Relaxed structures: Pnma CoB(110) on Pnma NiSi(111)

5 cells of CoB(110) on 3 of NiSi(111), with [1-1-2] along [1-21]; the film is strained by +3.0% and −4.1% in the plane and +0.4% along its normal. The learned potential PET-MAD placed the film on the substrate, for up to three pairs of terminations. DFT then relaxed up to 6 Å on each side of the interface, with the rest of the substrate held and the rest of the film rigid, and the same atoms of each slab alone.

The interface (B80Co80Ni60Si60), relaxed in r2SCAN+rVV10:
280
Lattice="-7.9145 6.2264 0 -10.3782 -6.2264 0 0 0 35.84" pbc="T T F"
Ni -8.777 -2.72 6.818
Ni -10.594 3.507 6.818
Ni -4.497 3.507 6.818
Ni -15.624 1.095 7.214
Ni -9.526 1.095 7.214
Ni -3.429 1.095 7.214
Si -11.653 -4.752 7.578
Si -13.47 1.474 7.578
Si -7.372 1.474 7.578
Si -13.236 -1.815 7.932
Si -7.139 -1.815 7.932
Si -15.714 -0.974 7.878
Si -9.616 -0.974 7.878
Si -3.518 -0.974 7.878
Ni -17.871 -0.115 7.946
Ni -11.773 -0.115 7.946
Ni -5.676 -0.114 7.946
Si -8.956 4.412 7.932
Ni -11.08 -2.628 8.233
Ni -4.982 -2.628 8.233
Ni -6.799 3.598 8.233
Si -9.352 -4.158 8.37
Si -11.169 2.068 8.37
Si -5.072 2.068 8.37
Ni -13.164 -3.778 9.17
Ni -7.066 -3.778 9.17
Ni -8.883 2.448 9.17
Ni -14.083 -0.042 9.298
Ni -7.985 -0.042 9.298
Ni -1.888 -0.042 9.298
Si -10.041 -5.943 10.135
Si -11.858 0.284 10.135
Si -5.761 0.284 10.135
Ni -16.215 -1.222 10.274
Ni -10.118 -1.222 10.274
Ni -4.02 -1.222 10.274
Si -11.516 -2.979 10.47
Si -5.418 -2.979 10.47
Si -13.972 -2.006 10.464
Si -7.874 -2.006 10.464
Si -7.235 3.248 10.47
Si -9.691 4.221 10.464
Ni -9.283 -3.766 10.643
Ni -11.1 2.46 10.643
Ni -5.003 2.46 10.643
Si -15.484 0.916 10.834
Si -9.387 0.916 10.834
Si -3.289 0.916 10.834
Ni -11.447 -4.98 11.589
Ni -13.264 1.246 11.589
Ni -7.167 1.247 11.589
Ni -12.286 -1.239 11.857
Ni -6.188 -1.239 11.857
Ni -8.005 4.987 11.857
Si -16.141 -0.939 12.563
Si -10.043 -0.939 12.563
Si -3.946 -0.939 12.563
Ni -14.432 -2.466 12.774
Ni -8.334 -2.466 12.774
Ni -10.151 3.76 12.774
Si -9.743 -4.23 12.917
Si -11.56 1.997 12.917
Si -5.462 1.997 12.917
Si -12.184 -3.226 12.977
Si -6.086 -3.226 12.977
Si -7.903 3 12.977
Ni -15.409 1.237 13.12
Ni -9.312 1.237 13.12
Ni -3.214 1.237 13.12
Si -13.721 -0.308 13.306
Si -7.596 -0.291 13.336
Si -1.51 -0.294 13.367
Ni -11.455 0.004 14.024
Ni -17.55 0.036 14.058
Ni -5.318 0.026 14.107
Ni -10.461 -2.477 14.295
Ni -4.352 -2.493 14.336
Ni -6.197 3.735 14.3
Si -8.212 -2.199 15.034
Si -14.361 -2.225 15.078
Si -10.053 4.072 15.082
Ni -6.505 -3.719 15.238
Ni -12.595 -3.684 15.262
Si -15.862 0.776 15.439
Si -9.748 0.765 15.37
Ni -8.302 2.503 15.393
Ni -13.643 -0.002 15.54
Si -3.641 0.812 15.495
Si -12.209 1.706 15.451
Si -6.038 1.792 15.532
Si -10.342 -4.406 15.557
Ni -7.489 -0.005 15.594
Ni -1.38 0.037 15.674
Si -7.653 4.673 15.716
Si -5.778 -1.556 15.789
Si -11.853 -1.484 15.766
Ni -15.852 -1.247 16.519
Ni -9.61 -1.22 16.466
Ni -3.56 -1.165 16.671
Ni -10.542 2.536 16.722
Ni -8.575 -3.697 16.851
Ni -4.389 2.646 17.069
Si -6.313 -3.596 17.534
Si -12.391 -3.248 17.538
Si -13.815 -1.159 17.506
Ni -6.724 1.432 17.722
Si -7.847 -0.676 17.81
Ni -12.618 1.106 17.756
Si -8.519 2.908 17.799
Ni -10.656 -4.712 17.917
Si -1.98 -0.001 17.898
Si -10.26 0.587 17.933
Ni -7.768 5.243 17.875
Ni -5.716 -1.359 18.015
Ni -11.582 -1.172 18.03
Si -16.419 0.493 17.997
Si -4.558 0.607 18.19
Si -11.863 3.316 18.375
Si -6.049 3.651 18.414
Si -9.849 -2.609 18.492
Co -7.594 -2.806 19.159
Co -2.929 1.889 19.197
Co -9.75 4.351 19.183
Co -8.56 0.811 19.347
Co -14.318 -0.389 19.412
B -14.454 -2.509 19.552
B -12.334 0.032 19.641
B -15.443 1.298 19.59
B -11.303 -3.813 19.746
B -8.661 -1.175 19.712
B -2.969 -0.103 19.715
B -9.724 2.422 19.678
B -5.515 -2.415 19.804
B -6.519 1.205 19.785
B -7.64 4.936 19.852
Co -12.473 -2.099 20.123
Co -0.944 0.381 20.115
Co -13.502 1.823 20.065
Co -7.716 2.942 20.119
Co -6.681 -0.754 20.233
Co -9.346 -4.307 20.395
Co -10.476 -0.608 20.394
Co -4.688 0.619 20.536
Co -5.763 4.375 20.539
Co -11.487 3.139 20.557
B -10.565 -2.609 20.867
B -17.341 -0.098 20.93
B -11.639 1.147 20.879
B -5.841 2.379 20.927
B -7.409 -3.879 21.034
B -4.76 -1.331 20.967
B -14.225 -1.438 21.088
B -2.735 1.064 21.094
B -9.546 3.56 21.094
B -8.524 -0.165 21.153
Co -8.577 -2.174 21.448
Co -3.892 2.799 21.421
Co -2.787 -0.948 21.471
Co -15.424 0.364 21.465
Co -9.655 1.543 21.471
Co -11.772 -3.883 21.84
Co -6.035 -2.635 21.849
Co -12.901 -0.126 21.812
Co -7.134 1.112 21.862
Co -8.215 4.839 21.881
B -12.927 -2.135 22.21
B -1.444 0.358 22.232
B -14.025 1.616 22.21
B -8.28 2.846 22.24
B -7.207 -0.891 22.258
B -9.821 -3.432 22.377
B -4.081 -2.174 22.439
B -16.64 -0.926 22.424
B -10.936 0.298 22.379
B -5.162 1.568 22.419
Co -9.876 -5.417 22.772
Co -10.979 -1.69 22.752
Co -5.247 -0.446 22.799
Co -12.068 2.033 22.774
Co -6.327 3.287 22.795
Co -7.88 -3.967 23.132
Co -14.706 -1.489 23.128
Co -3.231 0.995 23.138
Co -10.067 3.483 23.143
Co -8.987 -0.249 23.153
B -9.04 -2.255 23.531
B -15.857 0.255 23.541
B -10.134 1.481 23.536
B -4.377 2.735 23.533
B -3.296 -0.995 23.552
B -11.645 -4.8 23.71
B -12.737 -1.06 23.694
B -7.013 0.183 23.725
B -13.832 2.668 23.711
B -8.099 3.912 23.726
Co -12.8 -3.071 24.089
Co -7.066 -1.826 24.089
Co -1.332 -0.58 24.089
Co -13.891 0.665 24.089
Co -8.156 1.91 24.089
Co -10.269 -3.509 24.475
Co -4.535 -2.263 24.475
Co -11.36 0.227 24.475
Co -5.625 1.472 24.475
Co -6.715 5.208 24.475
B -10.355 -5.502 24.835
B -11.445 -1.766 24.835
B -5.71 -0.521 24.835
B -12.535 1.97 24.835
B -6.801 3.215 24.835
B -8.32 -3.071 25.023
B -15.144 -0.58 25.023
B -9.41 0.665 25.023
B -3.676 1.91 25.023
B -10.5 4.401 25.023
Co -9.493 -1.343 25.409
Co -3.759 -0.098 25.409
Co -16.318 1.148 25.409
Co -10.584 2.393 25.409
Co -4.849 3.638 25.409
Co -6.388 -3.645 25.754
Co -13.213 -1.154 25.754
Co -7.479 0.091 25.754
Co -1.744 1.336 25.754
Co -8.569 3.827 25.754
B -13.276 -3.156 26.169
B -7.542 -1.911 26.169
B -1.808 -0.665 26.169
B -14.366 0.58 26.169
B -8.632 1.825 26.169
B -10.183 -4.471 26.323
B -11.273 -0.735 26.323
B -5.539 0.51 26.323
B -12.363 3 26.323
B -6.629 4.246 26.323
Co -11.347 -2.733 26.651
Co -5.613 -1.488 26.651
Co -12.437 1.003 26.651
Co -6.703 2.248 26.651
Co -7.793 5.984 26.651
Co -8.77 -3.191 27.081
Co -15.594 -0.7 27.081
Co -9.86 0.545 27.081
Co -4.126 1.791 27.081
Co -10.95 4.281 27.081
B -8.844 -5.179 27.427
B -9.934 -1.444 27.427
B -4.2 -0.199 27.427
B -11.024 2.292 27.427
B -5.29 3.537 27.427
B -12.618 -4.006 27.788
B -6.884 -2.76 27.788
B -13.709 -0.27 27.788
B -7.974 0.975 27.788
B -9.065 4.711 27.788
Co -13.714 -2.279 28.017
Co -7.98 -1.033 28.017
Co -2.245 0.212 28.017
Co -14.804 1.457 28.017
Co -9.07 2.702 28.017
Co -10.693 -4.548 28.287
Co -11.783 -0.812 28.287
Co -6.049 0.433 28.287
Co -12.873 2.924 28.287
Co -7.139 4.169 28.287
B -11.796 -2.776 28.713
B -6.062 -1.53 28.713
B -12.887 0.96 28.713
B -7.152 2.205 28.713
B -8.243 5.941 28.713
B -8.782 -4.131 28.9
B -15.606 -1.641 28.9
B -9.872 -0.396 28.9
B -4.138 0.85 28.9
B -10.962 3.34 28.9
Co -9.915 -2.391 29.091
Co -4.181 -1.146 29.091
Co -16.739 0.099 29.091
Co -11.005 1.344 29.091
Co -5.271 2.59 29.091
